Relaxed structures from a DFT study of an N vacancy in a stack of amorphous Al2O3 between TiN(001) electrodes

They can include metastable forms and reference structures, such as a clean host or a free molecule. Learned potentials proposed many of the starting structures, and made any amorphous part.

A periodic cell (Al68N64O102Ti65), relaxed in r2SCAN:
299
Lattice="10.79 0 0 0 10.79 0 0.0712 -0.8978 25.9764" pbc="T T T"
N 8.292 2.717 0.028
Ti 10.275 3.115 0.019
Ti 1.205 5.702 0.026
N 0.834 7.705 0.018
N 9.118 9.352 0.035
N 6.673 0.226 0.057
Ti 8.695 0.622 0.065
Ti 2.067 1.442 0.085
Ti 5.499 6.505 0.064
N 7.477 6.912 0.077
Ti 9.508 7.322 0.051
Ti 2.896 8.164 0.095
Ti 7.119 8.979 0.134
Ti 0.347 9.704 0.119
Ti 4.634 10.632 0.092
Ti 1.655 3.558 2.046
N 3.738 3.976 2.042
Ti 3.33 6.043 2.016
N 8.726 0.652 2.143
Ti 0.006 1.079 2.107
N 2.075 1.487 2.105
Ti 4.144 1.907 2.051
N 6.226 2.318 2.078
Ti 8.307 2.732 2.132
N 10.374 3.144 2.082
Ti 5.816 4.395 2.096
N 7.884 4.801 2.107
Ti 9.952 5.21 2.086
N 1.248 5.632 2.068
N 5.404 6.465 2.114
Ti 7.468 6.868 2.149
N 9.549 7.288 2.139
Ti 0.848 7.699 2.125
N 2.909 8.124 2.12
Ti 4.985 8.545 2.09
N 7.061 8.956 2.129
Ti 2.49 10.198 2.086
N 4.569 10.621 2.112
Ti 6.649 0.252 2.16
Ti 9.143 9.356 2.168
N 0.423 9.778 2.153
N 6.647 0.24 4.244
N 10.794 1.072 4.22
Ti 2.079 1.488 4.189
N 4.154 1.905 4.2
Ti 6.224 2.33 4.228
N 8.306 2.73 4.225
Ti 10.379 3.151 4.201
N 1.663 3.563 4.191
Ti 3.735 3.977 4.191
N 5.811 4.394 4.198
Ti 7.885 4.801 4.23
N 9.965 5.215 4.203
Ti 1.259 5.636 4.209
N 3.321 6.049 4.197
Ti 5.385 6.462 4.206
Ti 2.913 8.117 4.208
N 4.985 8.538 4.206
Ti 0.421 9.777 4.238
N 2.492 10.197 4.206
Ti 4.549 10.62 4.21
Ti 8.74 0.66 4.261
N 7.476 6.876 4.251
Ti 9.554 7.284 4.259
N 0.832 7.7 4.251
Ti 7.066 8.941 4.258
N 9.134 9.368 4.277
N 4.562 -0.172 6.309
Ti 6.64 0.234 6.258
Ti 10.785 1.078 6.332
N 2.076 1.482 6.296
Ti 4.16 1.902 6.335
N 6.231 2.311 6.31
Ti 8.308 2.709 6.334
N 10.382 3.145 6.342
Ti 1.667 3.583 6.325
N 3.735 3.973 6.285
Ti 5.79 4.368 6.294
N 7.89 4.81 6.327
Ti 9.998 5.223 6.314
N 1.253 5.633 6.317
N 5.394 6.462 6.315
N 2.908 8.122 6.333
Ti 4.975 8.552 6.326
N 7.054 8.963 6.346
N 0.42 9.781 6.346
Ti 2.503 10.189 6.323
N 8.72 0.651 6.374
Ti 3.308 6.042 6.363
Ti 7.472 6.912 6.363
N 9.55 7.295 6.365
Ti 0.839 7.686 6.368
Ti 9.122 9.377 6.382
Ti 2.026 1.432 8.326
Ti 6.264 2.443 8.337
Ti 3.806 3.949 8.322
Ti 7.906 4.746 8.346
Ti 5.399 6.473 8.341
Ti 4.464 -0.232 8.358
Ti 8.85 0.709 8.43
Ti 10.297 3.171 8.428
N 5.825 4.395 8.424
N 9.961 5.239 8.411
Ti 1.214 5.654 8.359
Ti 9.55 7.245 8.38
Ti 2.963 8.18 8.412
Ti 7.012 8.885 8.391
Ti 0.448 9.789 8.379
N 10.804 1.075 8.491
N 4.173 1.884 8.511
N 8.298 2.715 8.515
N 1.649 3.582 8.498
N 4.989 8.551 8.46
N 2.475 10.197 8.463
N 3.357 6.033 8.587
N 7.474 6.853 8.611
N 9.129 9.36 8.597
N 0.823 7.684 8.662
Al 6.576 0.345 10.366
Al 4.126 1.892 10.441
Al 1.635 3.517 10.428
O 3.53 3.882 10.443
O 4.624 -0.043 10.477
O 2.194 1.602 10.459
O 6.088 2.23 10.486
O 10.605 3.562 10.513
Al 3.543 5.86 10.503
Al 7.215 6.796 10.517
O 7.249 8.759 10.527
O 8.539 0.333 10.601
O 7.871 4.996 10.631
O 5.407 6.403 10.631
O 2.814 8.118 10.559
Al 9.147 9.307 10.594
O 0.295 9.611 10.613
O 1.574 5.784 10.749
Al 0.921 7.772 10.694
O 9.691 7.487 10.888
Al 1.227 0.238 11.187
Al 6.836 3.638 11.326
Al 3.772 9.379 11.375
Al 9.374 4.343 11.453
O 8.359 2.89 11.944
O 10.728 1.126 12.043
Al 8.916 1.19 12.125
O 6.625 0.038 12.159
O 4.344 1.898 12.246
O 1.67 3.435 12.237
O 2.474 10.297 12.237
O 3.577 6.004 12.324
Al 6.864 8.995 12.32
O 7.273 7.082 12.389
O 5.06 8.608 12.417
Al 5.346 6.446 12.536
O 8.734 9.168 12.547
O 5.962 4.578 12.575
Al 1.829 5.881 12.563
O 0.968 7.506 12.673
O 9.766 5.444 12.842
Al 9.183 7.26 12.754
Al 3.107 2.784 13.005
Al 0.6 2.29 13.139
Al 5.541 0.944 13.196
O 8.875 0.639 13.849
O 2.053 1.611 13.852
O 1.485 5.022 14.04
Al 2.68 -0.164 14.1
O 4.502 -0.096 14.109
O 6.406 2.151 14.052
Al 5.713 3.693 14.071
O 10.122 2.949 14.165
O 3.917 3.658 14.287
O 5.194 6.996 14.293
Al 1.314 8.281 14.263
O 2.982 8.764 14.347
Al 4.781 8.817 14.377
Al 8.608 9.681 14.35
Al 10.597 4.674 14.482
O 6.785 9.415 14.505
O 9.306 7.968 14.582
O 0.795 9.975 14.667
Al 9.096 1.678 15.276
O 6.263 4.737 15.392
Al 2.618 4.084 15.476
O 9.408 5.455 15.547
Al 4.934 5.948 15.627
O 0.878 7.163 15.55
O 3.209 5.668 15.943
O 2.688 0.469 15.965
O 0.921 3.955 16.049
O 8.386 -0.117 16.143
Al 9.953 7.137 16.119
Al 0.974 0.086 16.153
Al 7.935 4.718 16.182
Al 6.44 10.09 16.238
O 8.115 2.882 16.281
O 4.912 9.076 16.282
O 10.573 1.424 16.364
O 5.802 1.019 16.625
Al 4.014 1.329 16.754
O 3.463 3.051 16.864
Al 1.82 6.253 16.937
O 5.179 6.538 17.237
O 9.87 8.61 17.238
Al 0.348 2.875 17.276
Al 6.815 2.258 17.415
Al 4.204 8.02 17.529
O 7.752 5.718 17.558
O 2.449 7.821 17.635
O 1.07 -0.595 17.801
O 0.184 6.547 17.76
O 7.056 9.433 17.843
Al 8.781 9.889 17.768
O 6.007 3.655 18.126
Al 0.738 8.399 18.111
Al 6.196 5.454 18.216
O 1.933 4.962 18.277
O 3.831 0.742 18.393
O 1.526 2.202 18.407
O 10.065 3.773 18.375
Al 2.849 3.486 18.587
Al 2.086 0.548 18.677
O 7.9 1.492 18.699
Al 0.217 5.276 19.084
O 4.764 8.101 19.198
Al 8.916 2.84 19.351
Al 6.31 8.893 19.358
O 9.273 9.964 19.514
O 5.468 5.511 19.82
O 0.476 8.324 19.873
O 9.641 6.171 20.025
O 5.732 1.911 20.081
O 3.74 3.321 20.1
O 7.755 3.884 20.134
O 5.76 -0.474 20.175
Al 4.324 0.739 20.209
Al 6.989 0.785 20.195
Al 5.7 3.685 20.156
O 7.543 7.99 20.177
Al 9.434 8.012 20.241
O 2.481 0.232 20.28
O 10.013 1.947 20.418
Al 4.504 6.846 20.515
O 0.912 4.474 20.601
O 2.778 6.733 20.684
Al 9.658 0.246 20.929
Al 8.651 5.117 21.048
Al 1.715 8.041 21.141
Al 0.201 3.059 21.486
O 7.985 0.369 21.574
Al 1.646 5.417 21.943
O 5.358 7.564 21.878
O 0.171 0.041 22.025
Al 2.023 0.38 21.976
O 3.992 1.11 21.983
O 1.729 2.32 22.042
Al 3.776 3.099 22.03
O 5.567 3.704 21.984
Al 7.274 7.692 21.973
O 9.164 8.198 21.999
O 9.664 4.094 22.065
O 7.488 5.912 22.064
O 2.379 9.321 22.098
O 0.822 6.95 22.227
O 3.225 4.835 22.448
Al 6.605 4.676 23.065
Al 10.347 7.673 23.225
Al 7.408 -0.2 23.276
O 6.836 8.829 23.335
O 0.953 4.418 23.564
Al 5.066 8.161 23.602
Al 4.424 0.885 23.785
O 6.213 0.971 23.829
O 3.565 2.65 23.844
Al 9.789 4.496 23.844
Al 10.727 0.132 23.884
O 1.988 0.36 23.859
O 10.681 2.021 23.929
Al 1.625 2.652 23.913
Al 3.728 5.636 23.919
O 5.482 5.712 23.942
O 3.306 7.401 23.859
Al 2.459 9.201 23.902
O 4.295 9.783 23.902
O 8.968 -0.221 24.016
O 7.973 4.049 23.985
O 9.655 6.296 24.007
O 0.508 8.986 24.001
N 3.382 5.173 25.714
N 4.235 0.978 25.831
N 10.019 4.298 25.83
N 5.133 7.714 25.806
N 10.856 0.149 25.933
N 1.729 2.659 25.86
N 5.885 3.491 25.926
N 2.54 9.277 25.896
Ti 6.373 1.414 25.956
Ti 3.898 3.058 25.954
Ti 7.887 3.881 25.965

A periodic cell (Al68N64O102Ti65), relaxed in r2SCAN:
299
Lattice="10.79 0 0 0 10.79 0 0.0712 -0.8978 25.9764" pbc="T T T"
N 8.294 2.722 0.033
Ti 10.279 3.119 0.025
Ti 1.207 5.709 0.031
N 0.835 7.711 0.024
N 9.12 9.358 0.044
N 6.675 0.232 0.067
Ti 8.698 0.628 0.074
Ti 2.068 1.446 0.092
Ti 5.5 6.511 0.069
N 7.48 6.92 0.082
Ti 9.508 7.329 0.056
Ti 2.901 8.169 0.102
Ti 7.12 8.987 0.142
Ti 0.351 9.711 0.128
Ti 4.635 10.637 0.105
N 3.741 3.981 2.048
Ti 3.334 6.052 2.021
Ti 0.008 1.083 2.115
N 2.078 1.492 2.114
Ti 4.148 1.912 2.063
N 6.23 2.324 2.088
Ti 8.31 2.736 2.138
N 10.376 3.149 2.088
Ti 1.659 3.563 2.052
Ti 5.819 4.397 2.102
N 7.886 4.807 2.111
Ti 9.954 5.215 2.091
N 1.252 5.638 2.07
N 5.407 6.472 2.118
N 9.552 7.295 2.144
Ti 0.851 7.707 2.13
N 2.912 8.131 2.128
Ti 4.987 8.555 2.101
N 7.063 8.963 2.139
Ti 2.494 10.205 2.094
N 4.572 10.629 2.126
Ti 6.651 0.261 2.172
N 8.728 0.658 2.155
Ti 7.469 6.874 2.151
Ti 9.144 9.362 2.179
N 0.427 9.785 2.162
N 10.799 1.079 4.231
Ti 2.08 1.489 4.201
N 4.157 1.911 4.215
Ti 6.229 2.338 4.242
N 8.31 2.737 4.232
Ti 10.381 3.155 4.205
N 1.666 3.569 4.197
Ti 3.739 3.981 4.194
N 5.813 4.4 4.201
Ti 7.887 4.808 4.231
N 9.969 5.222 4.204
Ti 1.264 5.644 4.207
N 3.323 6.055 4.199
Ti 5.388 6.464 4.211
Ti 2.917 8.129 4.216
N 4.988 8.546 4.217
Ti 0.431 9.787 4.247
N 2.498 10.205 4.227
Ti 4.551 10.63 4.209
N 6.649 0.248 4.266
Ti 8.746 0.666 4.271
N 7.48 6.883 4.251
Ti 9.557 7.293 4.262
N 0.836 7.708 4.256
Ti 7.065 8.947 4.27
N 9.138 9.375 4.287
N 4.571 -0.166 6.348
Ti 6.63 0.231 6.286
N 2.086 1.492 6.313
N 6.235 2.315 6.319
Ti 8.314 2.718 6.341
N 10.388 3.155 6.344
Ti 1.676 3.587 6.328
N 3.737 3.98 6.285
Ti 5.787 4.381 6.298
N 7.895 4.815 6.325
Ti 10.001 5.231 6.31
N 1.256 5.642 6.311
N 5.394 6.472 6.309
N 2.911 8.131 6.333
Ti 4.977 8.569 6.344
N 8.721 0.659 6.386
Ti 10.805 1.087 6.35
Ti 4.16 1.898 6.365
Ti 3.311 6.049 6.361
Ti 7.476 6.914 6.367
N 9.554 7.3 6.362
Ti 0.838 7.699 6.373
N 7.056 8.969 6.352
Ti 9.13 9.381 6.391
N 0.422 9.788 6.356
Ti 2.508 10.203 6.37
Ti 6.279 2.501 8.327
Ti 3.788 4 8.325
Ti 7.915 4.78 8.344
Ti 1.22 5.664 8.345
Ti 5.398 6.443 8.333
Ti 8.892 0.728 8.42
Ti 1.996 1.448 8.355
Ti 10.31 3.203 8.429
N 5.829 4.409 8.443
N 9.965 5.248 8.412
Ti 9.572 7.239 8.374
Ti 2.937 8.168 8.398
Ti 7.003 8.839 8.379
Ti 0.482 9.789 8.394
Ti 4.424 -0.25 8.454
N 10.804 1.085 8.521
N 4.184 1.9 8.519
N 8.311 2.735 8.509
N 1.655 3.597 8.501
N 4.991 8.537 8.459
O 6.646 0.238 8.637
N 3.35 6.048 8.58
N 7.479 6.862 8.615
N 9.132 9.368 8.608
N 2.471 10.205 8.55
N 0.818 7.689 8.68
Al 6.6 0.413 10.434
Al 4.101 2.07 10.409
Al 1.634 3.602 10.44
O 3.543 3.881 10.448
O 2.186 1.654 10.472
O 6.113 2.248 10.478
O 10.603 3.576 10.523
Al 3.497 6.074 10.509
Al 7.204 6.806 10.517
O 7.248 8.774 10.512
O 8.496 0.362 10.611
O 7.871 5.013 10.638
O 5.396 6.441 10.634
O 2.832 7.975 10.575
Al 9.139 9.31 10.59
O 0.296 9.609 10.628
O 1.563 5.723 10.745
Al 0.881 7.764 10.715
O 9.692 7.485 10.899
Al 1.265 0.241 11.159
Al 3.822 9.361 11.238
Al 6.845 3.659 11.336
Al 9.375 4.361 11.457
O 8.365 2.906 11.949
O 10.746 1.125 12.021
Al 8.956 1.22 12.119
O 6.546 0.011 12.162
O 4.337 1.862 12.199
O 2.517 10.26 12.176
O 1.676 3.475 12.258
O 3.564 6.002 12.335
Al 6.843 8.981 12.304
O 7.273 7.085 12.383
O 5.049 8.58 12.415
Al 5.328 6.454 12.54
O 8.714 9.176 12.537
O 5.955 4.585 12.577
Al 1.822 5.83 12.568
O 0.965 7.475 12.664
Al 9.173 7.259 12.76
O 9.765 5.445 12.852
Al 3.112 2.764 12.98
Al 0.609 2.293 13.12
Al 5.509 0.939 13.207
O 8.864 0.644 13.831
O 2.058 1.577 13.795
O 6.388 2.153 14.031
Al 2.674 -0.191 14.06
O 4.488 -0.101 14.125
Al 5.703 3.697 14.071
O 1.48 5.028 14.073
O 10.129 2.936 14.156
O 3.906 3.632 14.276
O 5.196 6.992 14.301
Al 1.312 8.263 14.251
O 2.974 8.752 14.343
Al 8.594 9.684 14.337
Al 4.77 8.81 14.368
Al 10.594 4.66 14.497
O 6.777 9.417 14.507
O 9.299 7.969 14.575
O 0.794 9.966 14.642
Al 9.093 1.662 15.277
O 6.256 4.731 15.396
Al 2.613 4.079 15.473
O 9.404 5.451 15.55
Al 4.934 5.949 15.637
O 0.873 7.167 15.555
O 2.676 0.48 15.948
O 3.211 5.659 15.947
O 8.387 -0.112 16.133
Al 0.975 0.073 16.136
O 0.916 3.931 16.05
Al 9.948 7.137 16.116
Al 7.931 4.713 16.185
Al 6.429 10.087 16.234
O 8.111 2.875 16.274
O 4.904 9.072 16.283
O 10.57 1.409 16.361
O 5.798 1.019 16.619
Al 4.006 1.323 16.744
O 3.463 3.049 16.862
Al 1.82 6.251 16.939
O 5.179 6.538 17.246
O 9.864 8.609 17.235
Al 0.343 2.858 17.28
Al 6.811 2.255 17.415
Al 4.201 8.02 17.533
O 7.751 5.716 17.558
O 2.448 7.815 17.639
O 1.073 -0.604 17.789
O 0.182 6.545 17.761
O 7.056 9.437 17.839
Al 8.78 9.894 17.764
O 6.009 3.655 18.127
Al 0.735 8.395 18.108
Al 6.197 5.454 18.222
O 1.929 4.957 18.275
O 3.83 0.734 18.386
O 1.525 2.195 18.41
O 10.062 3.766 18.374
Al 2.847 3.482 18.585
Al 2.086 0.54 18.671
O 7.899 1.492 18.699
Al 0.215 5.272 19.083
O 4.764 8.103 19.201
Al 8.913 2.84 19.355
Al 6.311 8.895 19.356
O 9.273 9.969 19.511
O 5.468 5.511 19.825
O 0.475 8.326 19.872
O 9.639 6.171 20.024
O 5.731 1.912 20.081
O 3.739 3.32 20.1
O 7.753 3.885 20.137
O 5.76 -0.473 20.174
Al 4.322 0.739 20.206
Al 6.988 0.785 20.198
Al 5.699 3.685 20.16
O 7.543 7.993 20.178
Al 9.434 8.012 20.241
O 2.48 0.233 20.278
O 10.01 1.95 20.424
Al 4.505 6.848 20.519
O 0.91 4.475 20.602
O 2.778 6.735 20.688
Al 9.658 0.247 20.931
Al 8.651 5.119 21.051
Al 1.714 8.045 21.142
Al 0.2 3.062 21.492
O 7.985 0.369 21.577
Al 1.647 5.421 21.941
O 5.359 7.568 21.882
O 0.172 0.043 22.027
Al 2.025 0.382 21.976
O 3.991 1.11 21.984
O 1.731 2.322 22.045
Al 3.773 3.1 22.033
O 5.566 3.705 21.987
Al 7.274 7.696 21.974
O 9.164 8.202 22
O 9.662 4.097 22.069
O 7.487 5.915 22.066
O 2.379 9.323 22.101
O 0.822 6.954 22.228
O 3.226 4.838 22.45
Al 6.604 4.679 23.068
Al 10.348 7.678 23.227
Al 7.41 -0.196 23.282
O 6.837 8.834 23.338
O 0.954 4.42 23.565
Al 5.067 8.166 23.607
Al 4.425 0.888 23.79
O 6.214 0.974 23.835
O 3.566 2.651 23.847
Al 9.79 4.502 23.848
Al 10.73 0.135 23.887
O 1.989 0.362 23.863
O 10.684 2.024 23.932
Al 1.626 2.656 23.917
Al 3.728 5.64 23.922
O 5.482 5.715 23.945
O 3.308 7.406 23.864
Al 2.461 9.206 23.906
O 4.296 9.787 23.909
O 8.97 -0.217 24.023
O 7.973 4.055 23.99
O 9.656 6.302 24.011
O 0.509 8.989 24.007
N 3.382 5.178 25.718
N 4.237 0.983 25.838
N 10.022 4.304 25.834
N 5.137 7.72 25.812
N 10.859 0.154 25.941
N 1.732 2.664 25.865
N 5.887 3.497 25.933
N 2.542 9.283 25.903
Ti 6.376 1.419 25.962
Ti 3.899 3.065 25.961
Ti 7.89 3.886 25.97
